Relaxed crystal structures

GaSiSe (P-3m1), relaxed in r2SCAN+D4:
{"group": "P-3m1", "cell": {"a": 3.785, "c": 11.213}, "sites": [["Si", "2d", "1/3", "2/3", 0.0356], ["Ga", "2d", "1/3", "2/3", 0.2494], ["Se", "2d", "1/3", "2/3", 0.649]]}

GaSiAsSe (P-6m2), relaxed in r2SCAN+D4:
{"group": "P-6m2", "cell": {"a": 3.7, "c": 16.071}, "sites": [["Si", "2h", "1/3", "2/3", 0.0731], ["As", "2i", "2/3", "1/3", 0.1394], ["Ga", "2i", "2/3", "1/3", 0.4244], ["Se", "2h", "1/3", "2/3", 0.3509]]}

HfSi2As2S2 (P-3m1), relaxed in r2SCAN+D4:
{"group": "P-3m1", "cell": {"a": 3.657, "c": 13.758}, "sites": [["Hf", "1a", 0, 0, 0], ["S", "2d", "1/3", "2/3", 0.1037], ["As", "2d", "1/3", "2/3", 0.6623], ["Si", "2c", 0, 0, 0.4156]]}

W2Si3As3S4 (P-6), relaxed in r2SCAN+D4:
{"group": "P-6", "cell": {"a": 6.338, "c": 14.724}, "sites": [["W", "1a", 0, 0, 0], ["W", "3j", 0.5011, 0.0002, 0], ["S", "2i", "2/3", "1/3", 0.1063], ["S", "6l", 0.1653, 0.3334, 0.106], ["Si", "6l", 0.3329, -0.0003, 0.4202], ["As", "6l", 0.6666, 0.0006, 0.3469]]}

Si8Sb6As8Te9 (P312), relaxed in r2SCAN+D4:
{"group": "P312", "cell": {"a": 7.346, "c": 19.194}, "sites": [["Te", "1a", 0, 0, 0], ["Te", "1c", "1/3", "2/3", 0], ["Te", "1e", "2/3", "1/3", 0], ["Sb", "6l", 0.3334, 0, 0.1042], ["Te", "6l", 0.6668, 0.0014, 0.1932], ["Si", "2g", 0, 0, 0.4388], ["Si", "6l", 0.5012, 0.0011, 0.4388], ["As", "2i", "2/3", "1/3", 0.3818], ["As", "6l", 0.1657, 0.3336, 0.3831]]}

W2Si3As3Se4 (P-6), relaxed in r2SCAN+D4:
{"group": "P-6", "cell": {"a": 6.481, "c": 15.073}, "sites": [["W", "1a", 0, 0, 0], ["W", "3j", 0.5014, 0.0004, 0], ["Se", "2i", "2/3", "1/3", 0.1122], ["Se", "6l", 0.1651, 0.3334, 0.1118], ["Si", "6l", 0.3329, -0.0003, 0.422], ["As", "6l", 0.6666, 0.0006, 0.3521]]}

W2Si3As3S4 (P-6), relaxed in r2SCAN+rVV10:
{"group": "P-6", "cell": {"a": 6.338, "c": 14.665}, "sites": [["W", "1a", 0, 0, 0], ["W", "3j", 0.5012, 0.0002, 0], ["S", "2i", "2/3", "1/3", 0.1069], ["S", "6l", 0.1651, 0.3334, 0.1065], ["Si", "6l", 0.3329, -0.0004, 0.4198], ["As", "6l", 0.6666, 0.0007, 0.346]]}

W2Si3As3S4 (P-3), relaxed in r2SCAN+D4:
{"group": "P-3", "cell": {"a": 6.339, "c": 28.942}, "sites": [["W", "2d", "2/3", "1/3", 0.1085], ["W", "6g", 0.1672, 0.3334, 0.1085], ["S", "2d", "1/3", "2/3", 0.0546], ["S", "6g", 0.3333, 0.1662, 0.0545], ["S", "2d", "1/3", "2/3", 0.1626], ["S", "6g", 0.3333, 0.1656, 0.1624], ["Si", "6g", 0.3334, 0.0003, 0.3223], ["Si", "6g", 0.3333, 0.0001, 0.4035], ["As", "6g", 0.6662, -0.0006, 0.285], ["As", "6g", 0.6666, -0.0001, 0.4408]]}

W2Si3As3S4 (P312), relaxed in r2SCAN+D4:
{"group": "P312", "cell": {"a": 6.348, "c": 14.67}, "sites": [["W", "1a", 0, 0, 0], ["W", "3j", 0.5001, 0.4999, 0], ["S", "2i", "2/3", "1/3", 0.1066], ["S", "6l", 0.1661, 0.3334, 0.1063], ["Si", "2g", 0, 0, 0.4207], ["Si", "2h", "1/3", "2/3", 0.4207], ["Si", "2i", "2/3", "1/3", 0.4211], ["As", "6l", 0.6666, 0.0007, 0.348]]}
